Relaxed point defects in In3Ga5O9N2 (P3m1)

Each is one defect in a periodic cell, named by the atoms that it adds and removes. Nearby atoms may have rearranged, and its site needn't be the most stable one. Unless it was free, the lattice is the bulk crystal's, which may come from another functional.

One interstitial N atom (Ga35In21N15O63, charge +3), loosely relaxed in r2SCAN:
134
Lattice="-8.2498 2.8578 0 -6.5999 -5.7157 0 -1.65 -2.8578 23.2065" pbc="T T T"
O -9.867 -3.827 1.067
O -6.602 -3.807 1.107
O -8.26 -0.96 1.102
O -11.555 -0.925 1.131
O -4.955 -0.929 1.099
O -1.66 -0.946 1.126
O -6.628 1.901 1.122
Ga -9.403 -4.111 2.831
Ga -11.575 -0.408 2.915
Ga -7.105 1.657 2.894
Ga -6.52 -3.78 3.008
Ga -8.293 -1.039 3.002
Ga -1.668 -0.973 3.046
Ga -5.02 -0.856 2.998
N -12.046 -2.541 3.184
N -11.129 -3.183 3.286
N -6.685 -5.678 3.54
N -8.181 -2.893 3.534
N -4.993 -2.739 3.536
N -3.3 -0.06 3.533
N -9.867 0.009 3.534
N -6.687 -0.035 3.527
O -13.102 -3.733 5.434
O -11.582 -1.081 5.423
O -10.04 -3.729 5.489
Ga -6.593 -5.712 5.607
O -6.61 -3.806 5.597
Ga -8.288 -2.864 5.589
Ga -4.961 -2.852 5.593
O -8.271 -0.958 5.598
O -1.669 -0.954 5.608
O -4.972 -0.928 5.607
Ga -9.933 -0.024 5.602
Ga -6.619 0.027 5.586
Ga -3.329 0.035 5.598
Ga -11.582 -2.843 6.036
O -6.547 -5.751 7.528
O -9.912 -5.629 7.525
O -8.318 -2.897 7.521
O -4.9 -2.876 7.52
O -9.993 -0.042 7.524
O -6.633 0.084 7.519
O -11.576 -2.844 7.816
In -6.609 -3.8 8.548
In -8.269 -0.955 8.544
In -4.974 -0.936 8.54
In -1.667 -0.947 8.536
In -13.254 -3.822 8.831
In -9.883 -3.824 8.815
In -11.567 -0.904 8.833
O -6.615 -1.895 9.627
O -11.57 -4.828 9.71
O -8.194 -4.796 9.671
O -5.031 -4.712 9.714
O -9.849 -1.87 9.71
O -3.321 -1.81 9.672
O -8.343 0.914 9.673
Ga -8.249 -4.762 11.638
O -13.227 -3.803 11.553
O -9.909 -3.812 11.56
Ga -6.615 -1.895 11.609
Ga -3.316 -1.876 11.639
O -11.559 -0.933 11.552
Ga -8.281 0.953 11.642
O -8.265 -6.659 11.686
Ga -11.569 -4.772 11.663
Ga -4.979 -4.739 11.665
O -6.625 -3.785 11.69
Ga -9.895 -1.893 11.663
O -4.974 -0.959 11.694
O -8.247 -0.943 11.691
O -4.943 -4.764 13.597
O -14.842 -4.736 13.602
O -11.564 -4.727 13.597
O -8.288 -4.743 13.601
O -9.935 -1.906 13.597
O -6.615 -1.896 13.609
O -3.31 -1.921 13.6
In -8.263 -6.657 14.613
In -6.617 -3.797 14.612
In -8.26 -0.94 14.612
In -4.964 -0.946 14.606
In -13.211 -3.797 14.668
In -9.915 -3.799 14.666
In -11.561 -0.943 14.668
O -13.204 -5.706 15.734
O -9.92 -5.716 15.73
O -6.617 -5.694 15.732
O -4.965 -2.852 15.734
O -8.265 -2.841 15.736
O -9.901 0.014 15.732
O -11.561 -2.847 15.757
Ga -13.205 -5.706 17.652
Ga -9.912 -5.71 17.653
Ga -6.609 -5.7 17.659
Ga -11.554 -2.843 17.688
Ga -8.257 -2.844 17.657
Ga -4.96 -2.847 17.653
Ga -9.9 0.014 17.658
N -14.851 -4.755 18.142
N -8.265 -4.756 18.14
N -9.902 -1.892 18.149
N -3.309 -1.901 18.148
N -11.558 -4.76 18.151
N -4.96 -4.751 18.151
N -6.605 -1.896 18.15
Ga -14.856 -4.753 20.135
Ga -11.558 -4.754 20.139
Ga -8.258 -4.755 20.127
Ga -4.96 -4.762 20.141
Ga -9.901 -1.891 20.142
Ga -6.61 -1.896 20.137
Ga -3.309 -1.901 20.135
O -13.209 -5.706 20.322
O -9.91 -5.707 20.318
O -6.61 -5.711 20.286
O -8.256 -2.85 20.295
O -4.963 -2.855 20.328
O -11.551 -2.848 20.277
O -9.902 0.013 20.297
O -9.904 -7.62 22.169
O -14.856 -4.751 22.191
O -8.243 -4.752 22.163
O -4.952 -4.789 22.178
O -11.563 -4.742 22.185
O -9.901 -1.892 22.179
O -6.619 -1.892 22.185
In -13.206 -5.705 23.098
In -9.891 -5.701 23.092
In -6.618 -5.704 23.146
In -8.258 -2.863 23.134
In -4.96 -2.875 23.088
In -1.668 -2.841 23.134
In -11.538 -2.843 23.152

One interstitial N atom (Ga35In21N15O63, charge -3), loosely relaxed in r2SCAN:
134
Lattice="-8.2498 2.8578 0 -6.5999 -5.7157 0 -1.65 -2.8578 23.2065" pbc="T T T"
In -14.847 -2.86 0.036
In -11.55 -2.86 0.014
In -8.245 -2.86 0.011
In -4.95 -2.863 0.004
In -9.9 0.001 0.021
In -6.599 0 0.012
In -3.296 -0.004 0.003
O -9.898 -3.816 1.102
O -6.599 -3.807 1.115
O -11.551 -0.954 1.107
O -8.247 -0.953 1.107
O -4.947 -0.953 1.101
O -1.652 -0.955 1.115
O -6.594 1.897 1.115
Ga -4.946 -0.953 3.039
Ga -13.2 -3.805 3.083
Ga -9.901 -3.81 3.054
Ga -6.604 -3.821 3.078
Ga -11.544 -0.954 3.06
Ga -8.248 -0.955 3.063
Ga -1.638 -0.953 3.085
N -6.597 -5.72 3.494
N -11.543 -2.859 3.486
N -8.256 -2.86 3.485
N -4.947 -2.858 3.487
N -9.898 -0.011 3.487
N -6.592 -0.01 3.49
N -3.303 -0.004 3.489
O -13.195 -3.797 5.486
O -9.902 -3.812 5.538
O -6.619 -3.822 5.489
Ga -11.55 -2.862 5.546
Ga -8.253 -2.861 5.538
Ga -4.961 -2.871 5.513
O -11.546 -0.959 5.532
O -8.247 -0.955 5.53
O -1.634 -0.969 5.482
Ga -9.897 -0.006 5.548
Ga -6.598 0.013 5.528
Ga -3.282 -0.008 5.527
Ga -6.599 -5.722 5.615
O -4.946 -0.955 5.578
O -4.995 -2.917 7.432
O -3.217 -0.02 7.448
O -6.596 -5.728 7.521
O -11.554 -2.884 7.488
O -8.236 -2.849 7.475
O -9.913 0.008 7.484
O -6.622 0.067 7.451
In -4.951 -0.961 8.405
In -9.846 -3.812 8.556
In -6.593 -3.787 8.646
In -11.571 -1.004 8.552
In -8.275 -0.918 8.554
In -13.163 -3.837 8.713
In -1.689 -0.969 8.712
O -11.394 -4.854 9.519
O -3.45 -2.003 9.516
O -6.606 -1.769 9.525
O -8.209 -4.752 9.622
O -4.973 -4.774 9.627
O -9.9 -1.909 9.62
O -8.259 0.967 9.619
O -12.907 -4 11.392
O -1.967 -1.097 11.381
O -6.58 -3.47 11.5
Ga -3.455 -2.072 11.548
Ga -6.669 -1.686 11.543
Ga -5.091 -4.894 11.644
Ga -11.323 -4.815 11.555
Ga -8.066 -4.819 11.644
O -9.757 -3.805 11.585
Ga -9.9 -1.905 11.642
O -11.614 -1.077 11.589
O -4.952 -0.956 11.639
O -8.325 -0.832 11.583
Ga -8.292 1.135 11.632
N -6.599 -5.73 12.386
O -11.531 -4.765 13.625
O -9.896 -1.901 13.635
O -6.6 -1.863 13.642
O -3.306 -1.908 13.624
O -4.74 -4.669 13.706
O -8.434 -4.628 13.706
O -8.266 0.726 13.717
In -8.196 -6.617 14.42
In -6.578 -3.861 14.389
In -13.261 -3.793 14.427
In -4.943 -0.947 14.645
In -9.979 -3.778 14.743
In -11.481 -0.891 14.741
In -8.23 -1.033 14.761
O -6.596 -5.703 15.688
O -9.891 -5.753 15.781
O -13.153 -5.678 15.789
O -11.576 -2.858 15.822
O -8.233 -2.88 15.822
O -4.981 -2.837 15.777
O -9.89 0.035 15.825
Ga -6.597 -5.713 17.601
Ga -13.181 -5.697 17.667
Ga -9.891 -5.732 17.663
Ga -11.554 -2.858 17.706
Ga -8.24 -2.862 17.705
Ga -4.966 -2.853 17.657
Ga -9.896 0.013 17.709
N -11.533 -4.768 18.209
N -8.24 -4.78 18.182
N -4.965 -4.764 18.181
N -14.838 -4.749 18.182
N -9.897 -1.907 18.211
N -6.598 -1.895 18.204
N -3.31 -1.914 18.207
Ga -14.844 -4.757 20.179
Ga -11.545 -4.766 20.192
Ga -8.244 -4.774 20.176
Ga -4.961 -4.766 20.176
Ga -9.9 -1.906 20.198
Ga -6.597 -1.902 20.187
Ga -3.301 -1.91 20.189
O -13.201 -5.711 20.317
O -9.893 -5.718 20.319
O -6.6 -5.719 20.325
O -11.559 -2.856 20.305
O -8.247 -2.869 20.302
O -4.952 -2.866 20.316
O -9.891 0.004 20.298
O -9.893 -7.626 22.194
O -14.852 -4.77 22.199
O -11.546 -4.762 22.198
O -8.247 -4.763 22.197
O -4.949 -4.768 22.195
O -9.9 -1.903 22.193
O -6.598 -1.906 22.192

One interstitial N atom (Ga35In21N15O63, charge +2, atomic moments summing to 0.7 μB), loosely relaxed in r2SCAN:
134
Lattice="-8.2498 2.8578 0 -6.5999 -5.7157 0 -1.65 -2.8578 23.2065" pbc="T T T"
O -9.877 -3.828 1.099
O -6.596 -3.779 1.106
O -11.56 -0.974 1.102
O -4.957 -0.958 1.099
O -1.696 -0.988 1.076
O -8.256 -0.943 1.094
O -6.555 1.867 1.077
Ga -6.592 -3.403 2.948
Ga -2.039 -1.15 2.924
Ga -6.213 1.687 2.925
Ga -9.807 -3.809 3.009
Ga -11.575 -1.031 3.012
Ga -4.969 -0.953 3.014
Ga -8.301 -0.884 3
N -7.183 -5.564 3.203
N -14.255 -2.726 3.2
N -11.432 -2.898 3.53
N -8.26 -2.764 3.533
N -4.899 -2.82 3.535
N -6.605 -0.05 3.534
N -9.963 -0.04 3.528
N -3.393 0.016 3.535
O -6.603 -3.918 5.456
O -13.302 -3.739 5.47
O -1.545 -0.886 5.474
O -9.882 -3.814 5.632
Ga -11.552 -2.863 5.562
Ga -8.239 -2.859 5.573
Ga -4.959 -2.872 5.582
O -11.552 -0.956 5.608
O -8.258 -0.938 5.625
Ga -9.9 0.023 5.57
Ga -6.617 0.025 5.581
Ga -3.289 -0.001 5.573
O -4.964 -0.952 5.663
Ga -6.599 -5.701 5.983
O -11.599 -2.895 7.518
O -8.184 -2.876 7.526
O -5.013 -2.904 7.53
O -3.235 -0.039 7.526
O -9.915 0.068 7.524
O -6.609 0.084 7.53
O -6.6 -5.708 7.784
In -9.89 -3.809 8.533
In -11.554 -0.961 8.545
In -4.952 -0.952 8.516
In -8.257 -0.94 8.543
In -13.168 -3.827 8.787
In -6.6 -3.77 8.796
In -1.686 -0.968 8.788
O -9.9 -1.906 9.629
O -11.484 -4.798 9.672
O -8.301 -4.728 9.712
O -4.897 -4.739 9.714
O -3.368 -1.942 9.676
O -6.6 -1.825 9.676
O -8.258 0.9 9.712
O -8.264 -6.669 11.594
Ga -11.537 -4.77 11.636
O -13.194 -3.82 11.593
O -6.596 -3.799 11.59
Ga -9.899 -1.906 11.605
Ga -6.601 -1.887 11.639
Ga -3.315 -1.914 11.639
Ga -8.26 -4.75 11.667
Ga -4.936 -4.761 11.667
O -9.909 -3.797 11.69
O -11.534 -0.955 11.688
O -8.259 -0.965 11.686
O -4.951 -0.952 11.691
Ga -8.257 0.942 11.667
O -11.567 -4.756 13.609
O -8.234 -4.772 13.607
O -4.966 -4.773 13.606
O -14.851 -4.745 13.607
O -9.9 -1.906 13.609
O -6.6 -1.923 13.609
O -3.287 -1.896 13.609
In -9.904 -3.807 14.627
In -11.545 -0.953 14.627
In -8.253 -0.958 14.628
In -4.95 -0.953 14.625
In -8.25 -6.668 14.672
In -13.201 -3.812 14.672
In -6.599 -3.812 14.672
O -13.206 -5.728 15.739
O -9.905 -5.707 15.739
O -11.554 -2.853 15.743
O -8.253 -2.864 15.744
O -4.94 -2.86 15.739
O -9.894 -0.002 15.744
O -6.6 -5.716 15.762
Ga -13.2 -5.722 17.672
Ga -9.902 -5.717 17.673
Ga -6.599 -5.72 17.701
Ga -11.547 -2.857 17.671
Ga -8.25 -2.862 17.672
Ga -4.943 -2.861 17.671
Ga -9.896 -0.003 17.674
N -11.553 -4.768 18.147
N -3.298 -1.911 18.148
N -14.848 -4.775 18.154
N -8.254 -4.769 18.157
N -4.946 -4.768 18.157
N -9.898 -1.913 18.151
N -6.597 -1.916 18.152
Ga -11.553 -4.771 20.145
Ga -6.598 -1.912 20.149
Ga -14.853 -4.775 20.156
Ga -8.255 -4.771 20.155
Ga -4.948 -4.771 20.154
Ga -9.901 -1.911 20.151
Ga -3.296 -1.912 20.151
O -13.202 -5.721 20.284
O -9.906 -5.726 20.28
O -6.602 -5.727 20.267
O -11.546 -2.867 20.29
O -8.252 -2.864 20.294
O -4.944 -2.862 20.292
O -9.901 -0.008 20.273
O -9.883 -7.629 22.183
O -14.859 -4.774 22.184
O -11.548 -4.775 22.166
O -8.25 -4.783 22.167
O -4.957 -4.776 22.164
O -9.903 -1.899 22.181
O -6.6 -1.909 22.163
In -13.187 -5.721 23.144
In -11.554 -2.877 23.135
In -8.252 -2.88 23.125
In -4.959 -2.858 23.127
In -9.905 -5.718 23.155
In -6.592 -5.721 23.156
In -9.899 -0.008 23.159

One interstitial N atom (Ga35In21N15O63, charge -2, atomic moments summing to 0.8 μB), loosely relaxed in r2SCAN:
134
Lattice="-8.2498 2.8578 0 -6.5999 -5.7157 0 -1.65 -2.8578 23.2065" pbc="T T T"
In -6.599 -5.713 0.029
In -11.551 -2.854 -0.002
In -8.247 -2.854 0.001
In -9.9 0.006 0.018
In -6.601 0.006 0.001
O -9.899 -3.812 1.092
O -6.598 -3.802 1.105
O -11.554 -0.953 1.098
O -4.947 -0.953 1.092
O -1.654 -0.951 1.108
O -8.247 -0.949 1.101
O -6.596 1.9 1.106
Ga -9.9 -3.815 3.043
Ga -11.545 -0.96 3.049
Ga -4.945 -0.962 3.03
Ga -13.195 -3.814 3.069
Ga -6.6 -3.822 3.065
Ga -8.246 -0.964 3.053
Ga -1.643 -0.961 3.072
N -6.595 -5.729 3.492
N -11.543 -2.865 3.49
N -8.254 -2.87 3.49
N -4.945 -2.864 3.495
N -9.895 -0.019 3.49
N -6.591 -0.02 3.495
N -3.306 -0.01 3.494
O -13.192 -3.817 5.517
O -6.611 -3.828 5.515
Ga -11.547 -2.872 5.542
Ga -8.251 -2.875 5.541
Ga -4.956 -2.881 5.529
O -1.639 -0.977 5.51
Ga -9.898 -0.019 5.543
Ga -6.597 -0.008 5.529
Ga -3.286 -0.014 5.529
Ga -6.596 -5.731 5.573
O -9.899 -3.821 5.559
O -11.547 -0.97 5.554
O -8.248 -0.97 5.556
O -4.944 -0.968 5.606
O -6.596 -5.736 7.502
O -11.549 -2.886 7.499
O -8.234 -2.876 7.497
O -4.981 -2.926 7.469
O -9.906 -0.012 7.494
O -6.62 0.024 7.47
O -3.237 -0.022 7.468
In -4.947 -0.976 8.44
In -13.176 -3.844 8.636
In -9.859 -3.829 8.57
In -6.595 -3.821 8.634
In -11.564 -1.005 8.57
In -1.668 -0.983 8.637
In -8.264 -0.947 8.56
O -11.437 -4.846 9.557
O -4.973 -4.815 9.648
O -3.406 -1.988 9.559
O -9.891 -1.922 9.63
O -6.6 -1.82 9.573
O -8.255 0.966 9.627
O -8.213 -4.797 9.65
O -12.984 -4.024 11.481
O -6.578 -3.564 11.523
O -1.875 -1.137 11.485
Ga -8.144 -4.851 11.647
Ga -5.026 -4.905 11.644
Ga -11.38 -4.833 11.567
O -9.809 -3.823 11.587
Ga -3.412 -2.067 11.567
Ga -9.885 -1.917 11.63
Ga -6.644 -1.757 11.564
O -11.589 -1.075 11.581
O -8.292 -0.876 11.597
Ga -8.269 1.09 11.605
O -4.936 -0.982 11.658
N -6.6 -5.617 12.453
O -11.539 -4.755 13.625
O -9.891 -1.88 13.624
O -6.601 -1.87 13.617
O -3.306 -1.9 13.625
O -8.262 0.843 13.628
O -4.732 -4.659 13.698
O -8.454 -4.636 13.7
In -6.589 -3.848 14.439
In -8.237 -6.602 14.502
In -13.226 -3.767 14.5
In -4.95 -0.938 14.636
In -9.973 -3.756 14.746
In -8.231 -0.978 14.685
In -11.484 -0.877 14.745
O -6.6 -5.696 15.697
O -13.19 -5.666 15.761
O -9.911 -5.736 15.788
O -11.565 -2.844 15.821
O -8.229 -2.832 15.792
O -4.983 -2.823 15.772
O -9.87 0.052 15.796
Ga -6.601 -5.694 17.624
Ga -13.192 -5.687 17.66
Ga -9.899 -5.718 17.676
Ga -11.553 -2.845 17.718
Ga -8.24 -2.841 17.688
Ga -4.965 -2.835 17.662
Ga -9.892 0.023 17.707
N -11.544 -4.759 18.191
N -8.245 -4.758 18.168
N -14.839 -4.736 18.171
N -4.965 -4.748 18.171
N -9.895 -1.892 18.189
N -6.599 -1.879 18.188
N -3.307 -1.905 18.188
Ga -11.549 -4.755 20.183
Ga -8.249 -4.758 20.17
Ga -4.961 -4.752 20.173
Ga -14.845 -4.745 20.174
Ga -9.899 -1.894 20.187
Ga -6.6 -1.89 20.177
Ga -3.302 -1.899 20.18
O -13.202 -5.7 20.299
O -9.897 -5.708 20.29
O -6.604 -5.705 20.307
O -8.25 -2.853 20.281
O -4.953 -2.85 20.298
O -11.557 -2.844 20.267
O -9.893 0.013 20.267
O -9.89 -7.619 22.182
O -14.857 -4.764 22.186
O -11.546 -4.75 22.183
O -8.253 -4.753 22.182
O -4.943 -4.762 22.182
O -9.905 -1.895 22.181
O -6.603 -1.9 22.181
In -6.602 -5.714 23.194
In -4.947 -2.856 23.195

One interstitial Ga atom (Ga36In21N14O63, charge +3), loosely relaxed in r2SCAN:
134
Lattice="-8.2498 2.8578 0 -6.5999 -5.7157 0 -1.65 -2.8578 23.2065" pbc="T T T"
In -8.255 -2.851 0.015
In -9.892 -0.003 0.016
In -6.606 -0.009 0.016
In -3.302 -0.002 0.006
O -9.919 -3.788 1.078
O -8.249 -0.953 1.136
O -4.961 -0.981 1.077
O -1.623 -0.951 1.078
O -6.454 -3.895 1.168
O -11.696 -1.039 1.165
O -6.607 2.07 1.166
Ga -13.199 -1.906 2.01
Ga -9.978 -3.814 3
Ga -8.249 -0.951 3.049
Ga -4.906 -1.012 2.998
Ga -1.62 -0.88 2.999
Ga -6.774 -3.701 3.316
Ga -11.374 -0.85 3.318
Ga -6.607 1.704 3.318
N -6.533 -5.668 3.47
N -4.944 -2.941 3.468
N -11.633 -2.82 3.465
N -8.392 -2.813 3.546
N -6.566 -0.144 3.548
N -3.301 -0.001 3.483
N -9.793 0.1 3.548
O -13.21 -3.861 5.463
O -9.971 -3.811 5.545
O -6.644 -3.773 5.463
O -11.503 -0.931 5.464
Ga -3.303 0.002 5.543
Ga -6.591 -5.694 5.608
Ga -11.575 -2.853 5.614
Ga -4.942 -2.875 5.613
Ga -8.344 -2.835 5.617
O -8.252 -0.951 5.632
O -4.916 -1.007 5.554
O -1.622 -0.891 5.555
Ga -6.574 -0.088 5.617
Ga -9.839 0.07 5.616
O -6.562 -5.694 7.512
O -8.26 -2.882 7.525
O -4.955 -2.899 7.517
O -11.587 -2.832 7.516
O -9.92 0.019 7.524
O -6.578 0.009 7.525
O -3.303 0.005 7.499
In -13.201 -3.809 8.641
In -9.911 -3.816 8.603
In -6.604 -3.809 8.646
In -8.252 -0.951 8.589
In -4.94 -0.955 8.596
In -11.551 -0.948 8.647
In -1.653 -0.938 8.589
O -11.546 -4.762 9.647
O -8.255 -4.772 9.647
O -9.893 -1.909 9.639
O -6.6 -1.892 9.639
O -3.303 -1.892 9.647
O -8.262 0.954 9.641
O -4.952 -4.762 9.663
O -8.251 -6.665 11.629
Ga -11.548 -4.761 11.611
Ga -8.252 -4.761 11.611
Ga -4.949 -4.758 11.617
O -13.201 -3.811 11.608
O -9.9 -3.809 11.607
O -6.604 -3.804 11.598
Ga -9.897 -1.906 11.609
Ga -6.6 -1.899 11.608
Ga -3.3 -1.9 11.61
O -8.251 -0.951 11.62
O -4.951 -0.95 11.619
O -11.545 -0.949 11.598
Ga -8.253 0.955 11.607
O -14.846 -4.76 13.575
O -11.547 -4.759 13.578
O -8.25 -4.754 13.578
O -4.952 -4.756 13.574
O -9.905 -1.905 13.578
O -6.598 -1.906 13.577
O -3.303 -1.909 13.578
In -8.251 -6.665 14.594
In -13.197 -3.807 14.602
In -9.9 -3.807 14.62
In -6.601 -3.807 14.615
In -11.55 -0.951 14.615
In -8.25 -0.953 14.597
In -4.949 -0.95 14.606
O -13.205 -5.711 15.716
O -9.9 -5.717 15.72
O -6.599 -5.721 15.716
O -11.553 -2.853 15.724
O -8.249 -2.854 15.724
O -4.95 -2.856 15.722
O -9.893 0.007 15.716
Ga -13.195 -5.714 17.627
Ga -9.898 -5.72 17.647
Ga -6.601 -5.714 17.628
Ga -8.246 -2.855 17.65
Ga -4.95 -2.858 17.643
Ga -9.901 -0.003 17.627
Ga -11.552 -2.853 17.651
N -11.557 -4.769 18.131
N -8.242 -4.773 18.132
N -4.964 -4.768 18.135
N -9.898 -1.899 18.133
N -6.596 -1.896 18.135
N -3.293 -1.919 18.134
N -14.85 -4.768 18.154
Ga -14.852 -4.768 20.122
Ga -11.541 -4.753 20.122
Ga -8.265 -4.765 20.123
Ga -4.938 -4.758 20.121
Ga -9.896 -1.922 20.124
Ga -6.602 -1.925 20.121
Ga -3.317 -1.899 20.121
O -9.908 -5.717 20.243
O -11.547 -2.855 20.239
O -8.249 -2.868 20.24
O -4.952 -2.86 20.277
O -13.187 -5.727 20.371
O -6.599 -5.704 20.371
O -9.916 -0.009 20.371
O -9.949 -7.564 22.178
O -14.851 -4.767 22.162
O -8.319 -4.758 22.177
O -4.874 -4.753 22.176
O -11.509 -4.708 22.177
O -9.873 -1.973 22.174
O -6.629 -1.979 22.176
In -13.147 -5.752 22.955
In -6.597 -5.655 22.955
In -1.707 -2.89 22.956

One interstitial Ga atom (Ga36In21N14O63, charge +1), loosely relaxed in r2SCAN:
134
Lattice="-8.2498 2.8578 0 -6.5999 -5.7157 0 -1.65 -2.8578 23.2065" pbc="T T T"
O -6.598 -3.803 1.1
O -9.927 -3.736 1.103
O -4.881 -0.959 1.105
O -6.644 1.86 1.104
O -11.831 -1.107 1.283
O -7.968 -1.102 1.283
O -1.649 -0.614 1.294
In -9.902 0.014 1.303
Ga -13.197 -3.82 3.042
Ga -9.916 -3.794 3.04
Ga -6.599 -3.802 3.02
Ga -4.934 -0.933 3.043
Ga -11.698 -1.018 3.258
Ga -8.111 -1.035 3.258
Ga -1.638 -0.778 3.267
N -9.901 0.004 3.421
N -6.526 -5.672 3.6
N -11.561 -2.91 3.596
N -8.254 -2.932 3.597
N -5.018 -2.808 3.599
N -6.543 0.024 3.597
N -3.344 0.047 3.597
O -1.645 -0.969 5.502
O -11.533 -0.931 5.506
O -8.274 -0.94 5.502
Ga -6.565 -5.695 5.604
Ga -11.544 -2.877 5.6
Ga -8.257 -2.887 5.602
Ga -4.979 -2.829 5.603
Ga -6.583 0.022 5.601
Ga -3.327 0.012 5.601
O -13.192 -3.805 5.74
O -9.904 -3.812 5.745
O -6.601 -3.804 5.741
O -4.955 -0.941 5.739
Ga -9.901 0.006 5.655
O -6.65 -5.738 7.555
O -4.902 -2.882 7.556
O -11.553 -2.8 7.556
O -8.248 -2.795 7.556
O -9.899 0.005 7.567
O -6.645 -0.023 7.556
O -3.255 -0.023 7.556
In -13.204 -3.806 8.544
In -9.899 -3.802 8.54
In -6.601 -3.805 8.547
In -4.948 -0.951 8.547
In -11.551 -0.949 8.667
In -8.249 -0.948 8.669
In -1.651 -0.947 8.669
O -11.55 -4.756 9.637
O -4.98 -4.778 9.663
O -8.255 -4.721 9.663
O -9.903 -1.919 9.677
O -6.569 -1.917 9.663
O -3.315 -1.892 9.677
O -8.234 0.966 9.677
O -8.249 -6.658 11.605
Ga -11.551 -4.757 11.577
Ga -4.956 -4.761 11.595
Ga -8.251 -4.749 11.594
Ga -9.901 -1.903 11.607
Ga -6.593 -1.904 11.595
Ga -3.304 -1.894 11.607
O -8.247 -0.952 11.606
O -11.555 -0.947 11.611
Ga -8.246 0.959 11.607
O -13.196 -3.808 11.664
O -9.906 -3.808 11.667
O -6.6 -3.806 11.665
O -4.951 -0.94 11.656
O -14.866 -4.765 13.566
O -11.553 -4.758 13.569
O -8.249 -4.771 13.566
O -4.941 -4.751 13.568
O -9.901 -1.886 13.567
O -6.611 -1.893 13.568
O -3.292 -1.903 13.566
In -8.252 -6.663 14.603
In -13.203 -3.805 14.564
In -9.899 -3.808 14.562
In -6.602 -3.804 14.572
In -11.551 -0.942 14.598
In -8.252 -0.947 14.604
In -4.953 -0.946 14.574
O -13.202 -5.704 15.683
O -9.905 -5.709 15.683
O -6.593 -5.71 15.681
O -11.547 -2.853 15.68
O -8.255 -2.857 15.68
O -4.955 -2.847 15.681
O -9.903 0.006 15.7
Ga -13.215 -5.713 17.603
Ga -9.887 -5.711 17.605
Ga -6.607 -5.716 17.605
Ga -8.233 -2.861 17.604
Ga -11.548 -2.849 17.584
Ga -4.95 -2.826 17.605
Ga -9.902 0.025 17.629
N -14.846 -4.756 18.086
N -11.552 -4.753 18.071
N -8.249 -4.759 18.082
N -4.944 -4.755 18.069
N -9.9 -1.907 18.072
N -6.602 -1.897 18.087
N -3.304 -1.896 18.086
Ga -11.555 -4.851 20.026
Ga -5.029 -4.705 20.025
Ga -9.816 -1.861 20.026
Ga -14.854 -4.751 20.118
Ga -8.253 -4.765 20.115
Ga -6.602 -1.899 20.135
Ga -3.295 -1.898 20.118
O -13.226 -5.725 20.182
O -9.884 -5.721 20.174
O -6.618 -5.717 20.171
O -11.551 -2.852 20.24
O -8.223 -2.87 20.177
O -4.952 -2.821 20.173
O -9.898 0.024 20.156
O -11.554 -4.799 22.022
O -4.989 -4.731 22.022
O -9.857 -1.877 22.021
O -9.897 -7.615 22.128
O -14.857 -4.757 22.127
O -8.248 -4.76 22.128
Ga -11.55 -2.85 22.154
O -6.6 -1.899 22.155
In -13.224 -5.699 23.189
In -9.896 -5.698 23.197
In -6.593 -5.717 23.196
In -8.246 -2.876 23.191
In -1.661 -2.853 23.203
In -4.93 -2.836 23.195
